Relaxed structures: Fr2RbH3

Biaxial strain was applied to Fr2RbH3 in the (100) plane. Positive strain is tensile. Indices refer to the conventional cell of the ordered crystal (I4/mmm). The atoms and the rest of the lattice relaxed, so that the only stress is the imposed one.

Fr2RbH3 (I4/mmm), relaxed in PBEsol (our DFT code):
{"group": "I4/mmm", "cell": {"a": 4.413, "c": 18.636}, "sites": [["Fr", "4e", 0, 0, 0.3329], ["H", "2b", 0, 0, 0.5], ["H", "4e", 0, 0, 0.158], ["Rb", "2a", 0, 0, 0]]}

Fr2RbH3 (I4/mmm), relaxed in SG4 (VASP):
{"group": "I4/mmm", "cell": {"a": 4.432, "c": 18.72}, "sites": [["Fr", "4e", 0, 0, 0.3328], ["H", "2b", 0, 0, 0.5], ["H", "4e", 0, 0, 0.1584], ["Rb", "2a", 0, 0, 0]]}

Fr2RbH3 (I4/mmm), relaxed in revTPSS (VASP):
{"group": "I4/mmm", "cell": {"a": 4.493, "c": 18.963}, "sites": [["Fr", "4e", 0, 0, 0.3332], ["H", "2b", 0, 0, 0.5], ["H", "4e", 0, 0, 0.1582], ["Rb", "2a", 0, 0, 0]]}

Fr2RbH3 (I4/mmm), -1% biaxial strain in the (100) plane, relaxed in r2SCAN (our DFT code):
{"group": "Immm", "cell": {"a": 4.458, "b": 4.524, "c": 18.811}, "sites": [["Fr", "4i", 0, 0, 0.3329], ["H", "2c", 0, 0, 0.5], ["H", "4i", 0, 0, 0.1574], ["Rb", "2a", 0, 0, 0]]}

Fr2RbH3 (I4/mmm), -1% biaxial strain in the (100) plane, relaxed in PBEsol (our DFT code):
{"group": "Immm", "cell": {"a": 4.369, "b": 4.435, "c": 18.45}, "sites": [["Fr", "4i", 0, 0, 0.3324], ["H", "2c", 0, 0, 0.5], ["H", "4i", 0, 0, 0.158], ["Rb", "2a", 0, 0, 0]]}

Fr2RbH3 (I4/mmm), -1% biaxial strain in the (100) plane, relaxed in SG4 (VASP):
{"group": "Immm", "cell": {"a": 4.388, "b": 4.452, "c": 18.536}, "sites": [["Fr", "4i", 0, 0, 0.3325], ["H", "2c", 0, 0, 0.5], ["H", "4i", 0, 0, 0.1584], ["Rb", "2a", 0, 0, 0]]}

Fr2RbH3 (I4/mmm), -1% biaxial strain in the (100) plane, relaxed in revTPSS (VASP):
{"group": "Immm", "cell": {"a": 4.448, "b": 4.513, "c": 18.772}, "sites": [["Fr", "4i", 0, 0, 0.3329], ["H", "2c", 0, 0, 0.5], ["H", "4i", 0, 0, 0.1582], ["Rb", "2a", 0, 0, 0]]}

Fr2RbH3 (I4/mmm), -2% biaxial strain in the (100) plane, relaxed in r2SCAN (our DFT code):
{"group": "Immm", "cell": {"a": 4.413, "b": 4.556, "c": 18.621}, "sites": [["Fr", "4i", 0, 0, 0.3327], ["H", "2c", 0, 0, 0.5], ["H", "4i", 0, 0, 0.1574], ["Rb", "2a", 0, 0, 0]]}

Fr2RbH3 (I4/mmm), -2% biaxial strain in the (100) plane, relaxed in PBEsol (our DFT code):
{"group": "Immm", "cell": {"a": 4.325, "b": 4.458, "c": 18.264}, "sites": [["Fr", "4i", 0, 0, 0.3321], ["H", "2c", 0, 0, 0.5], ["H", "4i", 0, 0, 0.1579], ["Rb", "2a", 0, 0, 0]]}

Fr2RbH3 (I4/mmm), -2% biaxial strain in the (100) plane, relaxed in SG4 (VASP):
{"group": "Immm", "cell": {"a": 4.344, "b": 4.474, "c": 18.349}, "sites": [["Fr", "4i", 0, 0, 0.3322], ["H", "2c", 0, 0, 0.5], ["H", "4i", 0, 0, 0.1583], ["Rb", "2a", 0, 0, 0]]}

Fr2RbH3 (I4/mmm), -2% biaxial strain in the (100) plane, relaxed in revTPSS (VASP):
{"group": "Immm", "cell": {"a": 4.403, "b": 4.539, "c": 18.582}, "sites": [["Fr", "4i", 0, 0, 0.3326], ["H", "2c", 0, 0, 0.5], ["H", "4i", 0, 0, 0.1582], ["Rb", "2a", 0, 0, 0]]}

Fr2RbH3 (I4/mmm), -3% biaxial strain in the (100) plane, relaxed in r2SCAN (our DFT code):
{"group": "Immm", "cell": {"a": 4.368, "b": 4.585, "c": 18.431}, "sites": [["Fr", "4i", 0, 0, 0.3324], ["H", "2c", 0, 0, 0.5], ["H", "4i", 0, 0, 0.1574], ["Rb", "2a", 0, 0, 0]]}

Fr2RbH3 (I4/mmm), -3% biaxial strain in the (100) plane, relaxed in PBEsol (our DFT code):
{"group": "Immm", "cell": {"a": 4.281, "b": 4.482, "c": 18.078}, "sites": [["Fr", "4i", 0, 0, 0.3318], ["H", "2c", 0, 0, 0.5], ["H", "4i", 0, 0, 0.1578], ["Rb", "2a", 0, 0, 0]]}

Fr2RbH3 (I4/mmm), -3% biaxial strain in the (100) plane, relaxed in SG4 (VASP):
{"group": "Immm", "cell": {"a": 4.299, "b": 4.498, "c": 18.162}, "sites": [["Fr", "4i", 0, 0, 0.332], ["H", "2c", 0, 0, 0.5], ["H", "4i", 0, 0, 0.1583], ["Rb", "2a", 0, 0, 0]]}

Fr2RbH3 (I4/mmm), -3% biaxial strain in the (100) plane, relaxed in revTPSS (VASP):
{"group": "Immm", "cell": {"a": 4.358, "b": 4.564, "c": 18.392}, "sites": [["Fr", "4i", 0, 0, 0.3324], ["H", "2c", 0, 0, 0.5], ["H", "4i", 0, 0, 0.1582], ["Rb", "2a", 0, 0, 0]]}

Fr2RbH3 (I4/mmm), -3% biaxial strain in the (100) plane, other dimensions held, relaxed in r2SCAN (our DFT code):
{"group": "Immm", "cell": {"a": 4.368, "b": 4.503, "c": 18.431}, "sites": [["Fr", "4i", 0, 0, 0.3323], ["H", "2c", 0, 0, 0.5], ["H", "4i", 0, 0, 0.1574], ["Rb", "2a", 0, 0, 0]]}

Fr2RbH3 (I4/mmm), -3% biaxial strain in the (100) plane, other dimensions held, relaxed in PBEsol (our DFT code):
{"group": "Immm", "cell": {"a": 4.281, "b": 4.414, "c": 18.078}, "sites": [["Fr", "4i", 0, 0, 0.3317], ["H", "2c", 0, 0, 0.5], ["H", "4i", 0, 0, 0.1577], ["Rb", "2a", 0, 0, 0]]}

Fr2RbH3 (I4/mmm), -3% biaxial strain in the (100) plane, other dimensions held, relaxed in SG4 (VASP):
{"group": "Immm", "cell": {"a": 4.299, "b": 4.432, "c": 18.162}, "sites": [["Fr", "4i", 0, 0, 0.3317], ["H", "2c", 0, 0, 0.5], ["H", "4i", 0, 0, 0.1582], ["Rb", "2a", 0, 0, 0]]}

Fr2RbH3 (I4/mmm), -3% biaxial strain in the (100) plane, other dimensions held, relaxed in revTPSS (VASP):
{"group": "Immm", "cell": {"a": 4.358, "b": 4.493, "c": 18.392}, "sites": [["Fr", "4i", 0, 0, 0.3322], ["H", "2c", 0, 0, 0.5], ["H", "4i", 0, 0, 0.1581], ["Rb", "2a", 0, 0, 0]]}
